Relaxed point defects in Ca2LiRh2 (Immm)

Each is one defect in a periodic cell, named by the atoms that it adds and removes. Nearby atoms may have rearranged, and its site needn't be the most stable one. Unless it was free, the lattice is the bulk crystal's, which may come from another functional.

One Ca vacancy (Ca23Li12Rh24), relaxed in r2SCAN:
59
Lattice="6.6677 -7.8101 -4.4335 -13.3355 0 8.8669 -17.7926 0 -0.018" pbc="T T T"
Ca -13.195 -5.476 -2.687
Ca -9.032 -5.48 -2.693
Ca -0.016 -5.218 -2.721
Ca -4.428 -5.137 -2.742
Li -11.121 -5.364 -0.131
Rh 0.029 -1.303 -0.143
Rh -4.394 -6.508 -0.022
Rh -0.018 -6.516 0.012
Li -6.638 -5.208 0.008
Li -2.208 -5.14 0.05
Rh -13.33 -3.898 -0.021
Rh -8.903 -3.915 -0.028
Rh 0.01 -3.86 -0.011
Rh -4.429 -3.846 -0.014
Rh -13.345 -1.33 0.005
Rh -8.901 -1.336 0.008
Rh -4.425 -1.302 0.003
Li -11.12 0 -0.005
Rh -13.438 -6.535 0.079
Rh -8.807 -6.542 0.053
Li -15.583 -5.166 0.091
Ca -11.095 -2.673 1.692
Ca -6.684 -2.593 1.712
Ca -19.863 -2.334 1.746
Ca -15.7 -2.331 1.74
Ca -17.797 -5.162 2.696
Ca -13.389 -5.155 2.692
Ca -8.861 -5.222 2.688
Ca -4.379 -5.105 2.688
Ca -13.227 0 2.709
Ca -8.904 0 2.719
Ca -4.515 0 2.766
Rh -6.639 -6.507 4.291
Li -17.789 -2.446 4.303
Rh -20.013 -6.48 4.438
Rh -15.569 -6.474 4.442
Rh -11.093 -6.508 4.437
Rh -11.097 -3.964 4.419
Rh -19.997 -3.912 4.412
Rh -15.571 -3.895 4.405
Rh -6.657 -3.95 4.423
Li -13.306 -2.602 4.441
Rh -11.062 -1.302 4.412
Rh -6.686 -1.294 4.445
Li -8.876 -2.67 4.483
Li -22.251 -2.644 4.525
Rh -20.106 -1.275 4.512
Rh -15.475 -1.268 4.486
Ca -17.813 0 6.039
Ca -26.664 0 6.14
Ca -13.267 0 6.111
Ca -22.269 0 6.182
Ca -20.057 -2.655 7.125
Ca -11.047 -2.705 7.121
Ca -24.465 -2.648 7.13
Ca -15.528 -2.588 7.121
Li -28.875 0 8.639
Li -15.542 0 8.679
Li -20.007 0 8.804
